Relaxed point defects in Sc18Zn41Hf4 (P3)

Each is one defect in a periodic cell, named by the atoms that it adds and removes. Nearby atoms may have rearranged, and its site needn't be the most stable one. Unless it was free, the lattice is the bulk crystal's, which may come from another functional.

One Hf vacancy (Hf3Sc18Zn41, net moment 1.5 μB), relaxed in r2SCAN:
62
Lattice="11.4246 0 0 -17.1369 -9.894 0 -17.1369 -9.894 -9.5571" pbc="T T T"
Zn -22.039 -17.45 -9.37
Zn -29.377 -18.809 -9.313
Zn -26.921 -18.339 -9.295
Zn -19.591 -16.932 -9.296
Zn -26.093 -15.989 -9.307
Zn -18.752 -14.562 -9.264
Zn -16.302 -14.084 -9.254
Zn -15.499 -11.711 -9.303
Zn -8.122 -10.306 -9.295
Zn -23.649 -15.537 -9.24
Zn -11.408 -13.158 -9.168
Zn -20.366 -12.667 -9.16
Zn -13.05 -11.263 -9.227
Sc -17.122 -16.462 -7.659
Sc -14.756 -9.388 -7.667
Sc -7.285 -8.027 -7.666
Sc -21.202 -15.082 -7.629
Sc -13.879 -13.626 -7.625
Sc -17.897 -12.131 -7.643
Sc -10.59 -10.774 -7.624
Zn -26.101 -15.99 -6.086
Zn -18.751 -14.561 -6.088
Zn -11.406 -13.156 -6.052
Zn -15.489 -11.73 -6.065
Zn -8.138 -10.331 -6.075
Zn -12.239 -8.914 -6.09
Zn -4.895 -7.512 -6.056
Zn -2.43 -7.032 -6.052
Zn -23.658 -15.51 -6.046
Zn -16.313 -14.101 -6.044
Zn -20.386 -12.689 -6.047
Zn -13.043 -11.268 -6.042
Zn -9.777 -8.44 -6.039
Zn -5.698 -9.854 -5.82
Sc -13.878 -13.632 -4.453
Sc -17.933 -12.241 -4.453
Sc -10.591 -10.772 -4.454
Sc -14.648 -9.357 -4.432
Sc -7.362 -7.951 -4.434
Sc 0.012 -6.569 -4.431
Sc -4.056 -5.178 -4.45
Zn -5.697 -9.846 -3.03
Zn -20.379 -12.682 -2.909
Zn 5.723 -3.26 -2.893
Zn -15.498 -11.73 -2.759
Zn -13.046 -11.259 -2.85
Zn -8.136 -10.321 -2.757
Zn -9.786 -8.444 -2.8
Zn -2.441 -7.03 -2.774
Zn -6.519 -5.629 -2.831
Zn -1.612 -4.672 -2.774
Zn 0.836 -4.205 -2.829
Zn -12.234 -8.91 -2.715
Zn -4.888 -7.514 -2.7
Zn -8.962 -6.095 -2.728
Sc -10.6 -10.833 -1.265
Hf -14.712 -9.415 -1.261
Hf -7.315 -8.01 -1.261
Hf 0.015 -6.549 -1.256
Sc -4.071 -5.096 -1.266
Sc 3.302 -3.727 -1.267
Sc -0.794 -2.261 -1.252
